Relaxed crystal structures

YCo2B2C (I4/mmm), relaxed in PBE:
{"group": "I4/mmm", "cell": {"a": 3.526, "c": 10.363}, "sites": [["Y", "2a", 0, 0, 0], ["Co", "4d", 0, 0.5, 0.25], ["B", "4e", 0, 0, 0.3545], ["C", "2b", 0, 0, 0.5]]}

YCo2B6 (Immm), relaxed in PBE:
{"group": "Immm", "cell": {"a": 6.154, "b": 8.236, "c": 3.146}, "sites": [["Y", "2a", 0, 0, 0], ["Co", "4h", 0, 0.3408, 0.5], ["B", "8n", 0.2353, 0.3048, 0], ["B", "4f", 0.1449, 0.5, 0]]}

YCo2B6 (Cmmm), relaxed in PBE:
{"group": "Cmmm", "cell": {"a": 4.456, "b": 11.209, "c": 3.228}, "sites": [["Y", "2d", 0, 0, 0.5], ["Co", "4j", 0, 0.2947, 0.5], ["B", "4i", 0, 0.4242, 0], ["B", "8p", 0.1922, 0.174, 0]]}

YCo2BeB5 (Imm2), relaxed in PBE:
{"group": "Imm2", "cell": {"a": 3.123, "b": 8.42, "c": 6.289}, "sites": [["Y", "2a", 0, 0, 0], ["Co", "4d", 0, 0.1616, 0.4951], ["B", "2b", 0, 0.5, 0.1496], ["Be", "2b", 0, 0.5, 0.8562], ["B", "4d", 0, 0.3073, 0.2342], ["B", "4d", 0, 0.2937, 0.7614]]}

YCo2B5C (Imm2), relaxed in PBE:
{"group": "Imm2", "cell": {"a": 3.201, "b": 8.014, "c": 6.148}, "sites": [["Y", "2a", 0, 0, 0], ["Co", "4d", 0, 0.1658, 0.5295], ["B", "2b", 0, 0.5, 0.1476], ["C", "2b", 0, 0.5, 0.8661], ["B", "4d", 0, 0.3004, 0.2523], ["B", "4d", 0, 0.3133, 0.7923]]}

YCo2B6 (Pmma), relaxed in PBE:
{"group": "Pmma", "cell": {"a": 8.337, "b": 3.224, "c": 6.007}, "sites": [["Y", "2f", 0.25, 0.5, 0.632], ["Co", "4j", 0.105, 0.5, 0.1414], ["B", "2e", 0.25, 0, 0.9846], ["B", "2e", 0.25, 0, 0.2819], ["B", "4i", 0.0612, 0, 0.8812], ["B", "4i", 0.0445, 0, 0.3711]]}

YCo2B6 (Cmmm), relaxed in PBE:
{"group": "Cmmm", "cell": {"a": 8.402, "b": 3.133, "c": 6.26}, "sites": [["Y", "2a", 0, 0, 0], ["Co", "4h", 0.1384, 0, 0.5], ["B", "4l", 0, 0.5, 0.3509], ["B", "8o", 0.3031, 0, 0.2545]]}

YCo2B6 (C2/m), relaxed in PBE:
{"group": "C2/m", "cell": {"a": 16.867, "b": 3.186, "c": 6.047, "beta": 99.76}, "sites": [["Y", "4i", 0.622, 0, 0.6895], ["Co", "4i", 0.5534, 0, 0.1654], ["Co", "4i", 0.7041, 0, 0.2275], ["B", "4i", 0.032, 0, 0.8988], ["B", "4i", 0.0192, 0, 0.3767], ["B", "4i", 0.1274, 0, 0.0499], ["B", "4i", 0.1229, 0, 0.3405], ["B", "4i", 0.2232, 0, 0.0014], ["B", "4i", 0.2209, 0, 0.476]]}

YCo4B3C (P21/m), relaxed in PBE:
{"group": "P2_1/m", "cell": {"a": 4.942, "b": 4.991, "c": 6.978, "beta": 87.08}, "sites": [["Y", "2e", 0.7351, 0.25, 0.2482], ["Co", "2e", 1.0105, 0.25, 0.8781], ["Co", "2e", 0.5112, 0.25, 0.888], ["Co", "4f", 0.7743, 0.0032, 0.6102], ["C", "2e", 0.0965, 0.25, 0.5923], ["B", "2e", 0.425, 0.25, 0.5968], ["B", "4f", 0.7579, 0.9255, 0.91]]}
